Relaxed structures: F-43m InP(110) on Cmcm BaPdS2(110)

3 cells of InP(110) on 2 of BaPdS2(110), with [001] along [001]; the film is strained by +1.2% and −4.8% in the plane and +2.1% along its normal. The learned potential PET-MAD placed the film on the substrate, for up to three pairs of terminations. DFT then relaxed up to 6 Å on each side of the interface, with the rest of the substrate held and the rest of the film rigid, and the same atoms of each slab alone.

The interface (16 Ba, 33 In, 33 P, 16 Pd and 32 S atoms), relaxed in r2SCAN+rVV10:
130
Lattice="5.6048 0 0 0 12.6375 0 0 0 60.48" pbc="T T F"
S 4.204 4.353 7.928
S 4.204 10.671 7.928
Ba 4.206 1.13 8.138
Ba 4.206 7.449 8.138
S 1.404 6.271 8.959
S 1.404 12.589 8.959
Pd 0.011 4.503 9.804
Pd 2.798 4.508 9.808
Pd 0.011 10.822 9.804
Pd 2.798 10.827 9.808
S 4.206 2.796 10.676
S 4.206 9.114 10.676
S 1.402 4.587 11.756
S 1.402 10.906 11.756
Ba 1.404 1.384 11.86
Ba 1.404 7.703 11.86
Ba 4.204 4.122 13.564
Ba 4.204 10.44 13.564
S 4.204 0.945 13.655
S 4.204 7.264 13.655
S 1.401 2.681 14.757
S 1.401 8.999 14.757
Pd 0 0.95 15.564
Pd 2.802 0.95 15.564
Pd 0 7.269 15.564
Pd 2.802 7.269 15.564
S 4.204 5.538 16.37
S 4.204 11.857 16.37
S 1.401 0.955 17.473
S 1.401 7.274 17.473
Ba 1.401 4.097 17.563
Ba 1.401 10.416 17.563
Ba 4.204 0.487 19.285
Ba 4.204 6.806 19.285
S 4.204 3.629 19.375
S 4.204 9.948 19.375
S 1.401 5.365 20.477
S 1.401 11.684 20.477
Pd 0 3.634 21.284
Pd 2.802 3.634 21.284
Pd 0 9.953 21.284
Pd 2.802 9.953 21.284
S 4.204 1.904 22.091
S 4.204 8.223 22.091
S 1.401 3.639 23.193
S 1.401 9.958 23.193
Ba 1.401 0.463 23.284
Ba 1.401 6.782 23.284
Ba 4.216 3.206 24.992
Ba 4.218 9.503 24.994
S 4.162 0.024 25.122
S 4.106 6.337 25.111
S 1.427 1.759 26.166
S 1.389 8.1 26.233
Pd 2.805 0.045 27.043
Pd 5.601 0.061 27.022
Pd 2.73 6.293 27.033
Pd 5.542 6.361 27.014
S 4.205 4.635 27.81
S 4.269 10.925 27.753
Ba 1.567 3.275 28.766
S 1.235 6.417 28.949
Ba 1.773 9.619 28.931
S 1.304 0.096 28.973
P 4.159 3.095 30.834
P 3.866 7.502 30.885
In 5.301 5.432 31.021
P 3.852 11.476 31.009
In 5.368 0.838 31.145
In 5.072 9.47 31.798
In 2.857 3.136 33.045
P 1.299 5.205 33.065
P 1.323 1.077 33.157
In 2.721 7.285 33.165
P 1.398 9.467 33.341
In 2.749 11.646 33.275
In 5.565 1.089 35.317
P 4.107 3.163 35.286
In 5.594 5.226 35.281
P 4.131 7.317 35.304
In 5.506 9.443 35.397
P 4.172 11.597 35.365
P 1.347 1.041 37.449
In 2.756 3.147 37.449
P 1.347 5.253 37.449
In 2.756 7.359 37.449
P 1.347 9.466 37.449
In 2.756 11.572 37.449
In 5.559 1.04 39.574
P 4.149 3.147 39.573
In 5.559 5.253 39.574
P 4.149 7.36 39.573
In 5.559 9.465 39.574
P 4.149 11.572 39.573
P 1.347 1.041 41.698
In 2.756 3.147 41.698
P 1.347 5.253 41.698
In 2.756 7.359 41.698
P 1.347 9.466 41.698
In 2.756 11.572 41.698
In 5.559 1.04 43.823
P 4.149 3.147 43.822
In 5.559 5.253 43.823
P 4.149 7.36 43.822
In 5.559 9.465 43.823
P 4.149 11.572 43.822
P 1.347 1.041 45.947
In 2.756 3.147 45.947
P 1.347 5.253 45.947
In 2.756 7.359 45.947
P 1.347 9.466 45.947
In 2.756 11.572 45.947
In 5.538 1.044 48.039
In 5.538 5.256 48.039
In 5.538 9.469 48.039
P 4.12 3.149 48.093
P 4.12 7.362 48.093
P 4.12 11.574 48.093
P 1.339 1.044 50.169
P 1.339 5.256 50.169
P 1.339 9.469 50.169
In 2.749 3.15 50.268
In 2.749 7.362 50.268
In 2.749 11.575 50.268
In 5.146 1.048 51.914
In 5.146 5.261 51.914
In 5.146 9.473 51.914
P 3.936 3.153 52.553
P 3.936 7.365 52.553
P 3.936 11.578 52.553

The strained slab of F-43m InP(110) alone (33 In and 33 P atoms), relaxed in r2SCAN+rVV10:
66
Lattice="5.6048 0 0 0 12.6375 0 0 0 35.84" pbc="T T F"
P 3.929 3.148 7.05
P 3.929 7.361 7.051
P 3.929 11.573 7.051
In 5.139 1.042 7.699
In 5.14 5.255 7.699
In 5.139 9.467 7.699
In 2.756 3.147 9.333
In 2.756 7.359 9.333
In 2.756 11.572 9.333
P 1.337 1.041 9.451
P 1.337 5.253 9.452
P 1.337 9.466 9.452
P 4.113 3.146 11.52
P 4.113 7.359 11.52
P 4.113 11.572 11.52
In 5.532 1.04 11.576
In 5.532 5.253 11.576
In 5.532 9.465 11.576
P 1.342 1.039 13.671
In 2.751 3.144 13.671
P 1.342 5.251 13.671
In 2.751 7.357 13.671
P 1.342 9.464 13.671
In 2.751 11.569 13.671
In 5.554 1.038 15.796
P 4.144 3.145 15.796
In 5.554 5.251 15.796
P 4.144 7.358 15.796
In 5.554 9.463 15.796
P 4.144 11.57 15.796
P 1.342 1.039 17.92
In 2.751 3.144 17.921
P 1.342 5.251 17.92
In 2.751 7.357 17.921
P 1.342 9.464 17.92
In 2.751 11.569 17.921
In 5.554 1.038 20.045
P 4.144 3.145 20.045
In 5.554 5.251 20.045
P 4.144 7.358 20.045
In 5.554 9.463 20.045
P 4.144 11.57 20.045
P 1.342 1.039 22.169
In 2.751 3.144 22.17
P 1.342 5.251 22.169
In 2.751 7.357 22.17
P 1.342 9.464 22.169
In 2.751 11.569 22.17
In 5.533 1.042 24.261
P 4.115 3.147 24.315
In 5.533 5.254 24.261
P 4.115 7.36 24.315
In 5.533 9.466 24.261
P 4.115 11.572 24.315
P 1.334 1.042 26.391
P 1.334 5.254 26.391
P 1.334 9.467 26.391
In 2.744 3.148 26.49
In 2.744 7.36 26.49
In 2.744 11.573 26.49
In 5.141 1.046 28.137
In 5.141 5.259 28.137
In 5.141 9.471 28.137
P 3.931 3.151 28.776
P 3.931 7.363 28.776
P 3.931 11.576 28.776
